Relaxed surfaces of AlRhF6 (R-3)

Miller indices refer to the conventional cell with roughly a = 4.8 Å, c = 13.2 Å. A slab's termination, or an adsorbate's site, needn't be the most stable one. Unless it was free, the lattice is the bulk crystal's, which may come from another functional.

A (11-20) slab (5 Al, 30 F and 5 Rh atoms), relaxed in r2SCAN:
40
Lattice="5.185 0 0 0.6478 7.0703 0 0 0 25.9367" pbc="T T F"
F 1.045 6.381 6.738
F 3.904 4.131 7.24
F 5.278 1.723 7.505
Al 5.132 0.029 8.157
Rh 5.441 3.607 8.174
F 3.549 0.445 8.835
F 5.602 5.439 8.933
F 2.006 3.046 9.095
F 0.964 0.488 9.528
F 4.504 3.043 9.762
F 3.059 5.21 9.884
Al 2.902 3.532 10.532
Rh 3.243 7.064 10.529
F 2.786 1.85 11.199
F 1.385 4.019 11.377
F 4.916 6.598 11.482
F 3.843 4.015 12.007
F 2.202 6.608 12.152
F 0.163 1.672 12.315
Al 0 0 12.968
Rh 0.324 3.535 12.968
F 5.669 5.398 13.622
F 3.631 0.463 13.785
F 1.989 3.055 13.93
F 0.917 0.473 14.455
F 4.448 3.051 14.56
F 3.047 5.22 14.738
Rh 2.59 0.006 15.408
Al 2.931 3.538 15.405
F 2.773 1.86 16.053
F 1.329 4.028 16.174
F 4.869 6.582 16.409
F 3.827 4.024 16.841
F 0.23 1.631 17.003
F 2.283 6.626 17.101
Rh 0.392 3.463 17.763
Al 0.701 7.041 17.779
F 0.555 5.347 18.432
F 1.929 2.939 18.696
F 4.787 0.69 19.198

A (02-21) slab (10 Al, 60 F and 10 Rh atoms), relaxed in r2SCAN:
80
Lattice="4.8502 0 0 0 17.6781 0 0 0 24.7431" pbc="T T F"
F 0.722 0.815 7.226
F 1.293 9.819 7.215
F 3.773 11.647 7.172
F 1.922 14.536 7.638
F 3.654 9.149 7.671
F 3.977 5.524 7.797
F 0.872 7.48 7.987
F 3.473 16.726 7.998
Al 2.153 8.567 8.272
Al 4.82 0.026 8.42
Rh 4.791 10.673 8.367
F 1.007 12.225 8.816
F 3.015 3.09 9.003
F 4.157 14.148 9.133
Rh 2.571 15.368 9.184
F 0.969 16.557 9.224
F 1.472 5.209 9.344
Rh 4.705 6.321 9.32
F 3.036 7.51 9.347
F 1.544 9.621 9.606
F 4.214 0.881 9.775
F 3.633 11.659 9.886
Al 0.216 13.075 10.198
Al 2.405 3.971 10.276
F 0.838 3.086 10.405
F 1.666 14.058 10.359
F 3.758 5.131 10.552
F 3.194 16.328 10.901
F 0.654 7.334 10.976
F 3.989 9.305 11.214
Rh 2.457 10.55 11.242
F 0.894 11.762 11.256
F 1.59 0.609 11.363
Rh 4.799 1.739 11.477
F 3.177 2.866 11.562
F 4.238 13.736 11.608
F 1.66 4.892 11.964
F 0.977 15.962 12.154
F 3.389 7.036 12.359
Al 0 8.174 12.372
F 1.461 9.311 12.384
Al 2.425 17.013 12.372
F 3.873 0.385 12.59
F 3.19 11.455 12.779
F 0.612 2.611 13.135
F 1.673 13.481 13.181
Rh 0.051 14.609 13.266
F 3.26 15.739 13.38
F 3.956 4.585 13.487
Rh 2.393 5.797 13.501
F 0.861 7.042 13.529
F 1.656 0.02 13.842
F 4.197 9.013 13.767
F 1.092 11.216 14.191
F 4.013 13.262 14.339
F 3.184 2.289 14.384
Al 4.634 3.273 14.545
Al 2.446 12.376 14.467
F 1.217 4.688 14.857
F 0.636 15.467 14.968
F 3.306 6.726 15.137
F 1.814 8.838 15.396
Rh 0.146 10.026 15.423
F 3.379 11.138 15.399
F 3.881 17.469 15.519
Rh 2.279 0.98 15.559
F 0.694 2.199 15.61
F 1.835 13.258 15.74
F 3.843 4.122 15.927
Al 0.031 16.322 16.323
Rh 0.059 5.674 16.377
Al 2.697 7.78 16.471
F 1.377 17.299 16.745
F 3.978 8.868 16.756
F 0.873 10.823 16.946
F 2.928 1.811 17.105
F 1.196 7.199 17.072
F 3.557 6.528 17.528
F 4.128 15.533 17.517
F 1.077 4.701 17.571

A (01-15) slab (5 Al, 30 F and 5 Rh atoms), relaxed in r2SCAN with the first 16 atoms held:
40
Lattice="4.8502 0 0 2.4251 8.2494 0 0 0 25.2578" pbc="T T F"
F 5.667 7.773 10.553
Al 2.425 1.12 10.781
F 1.609 2.716 11.009
F 3.086 6.38 11.422
F 3.902 1.745 11.614
Rh 4.85 3.462 11.892
F 5.798 5.18 12.17
F 1.765 0.545 12.362
F 3.242 4.209 12.775
Al 2.425 5.805 13.003
F 6.459 7.401 13.231
F 5.511 2.815 13.644
F 3.902 6.43 13.836
Rh 4.85 8.147 14.114
F 3.373 1.615 14.392
F 1.765 5.23 14.584
F 5.611 4.34 7.155
F 0.798 1.56 7.395
F 3.312 4.212 7.799
Rh 1.901 2.875 8.001
F 6.616 7.663 7.976
Al 4.756 4.891 8.584
F 4.053 6.457 8.667
F 3.009 1.667 9.165
F 6.288 5.353 9.359
Rh 2.406 7.09 9.639
F 0.916 0.534 9.965
F 4.249 4.067 10.056
F 0.839 0.622 15.001
Al 4.824 2.207 15.331
F 4.054 3.889 15.441
F 5.506 7.517 15.899
F 1.545 2.868 16.021
Rh 2.455 4.543 16.364
F 3.303 6.334 16.739
F 4.247 1.653 16.798
F 5.705 5.288 17.321
Al 4.864 6.787 17.316
F 3.087 4.01 18.013
F 4.881 7.602 18.709

A (01-15) slab (5 Al, 30 F and 5 Rh atoms), relaxed in r2SCAN with the first 16 atoms held:
40
Lattice="4.8502 0 0 2.4251 8.2494 0 0 0 25.2578" pbc="T T F"
F 5.667 7.773 10.553
Al 2.425 1.12 10.781
F 1.609 2.716 11.009
F 3.086 6.38 11.422
F 3.902 1.745 11.614
Rh 4.85 3.462 11.892
F 5.798 5.18 12.17
F 1.765 0.545 12.362
F 3.242 4.209 12.775
Al 2.425 5.805 13.003
F 6.459 7.401 13.231
F 5.511 2.815 13.644
F 3.902 6.43 13.836
Rh 4.85 8.147 14.114
F 3.373 1.615 14.392
F 1.765 5.23 14.584
F 5.702 4.438 7.133
F 5.32 1.771 7.711
F 3.416 4.114 7.786
Rh 1.898 2.879 7.932
F 6.6 7.599 7.977
Al 4.796 4.866 8.588
F 4.046 6.416 8.682
F 2.946 1.655 9.137
F 6.309 5.339 9.393
Rh 2.405 7.073 9.646
F 0.909 0.51 9.992
F 4.257 4.066 10.067
F 0.84 0.621 15.002
Al 4.827 2.209 15.325
F 4.055 3.893 15.44
F 5.509 7.518 15.9
F 1.548 2.869 16.019
Rh 2.457 4.544 16.362
F 3.304 6.334 16.738
F 4.25 1.66 16.795
F 5.707 5.287 17.32
Al 4.866 6.787 17.315
F 3.09 4.01 18.01
F 4.884 7.598 18.71
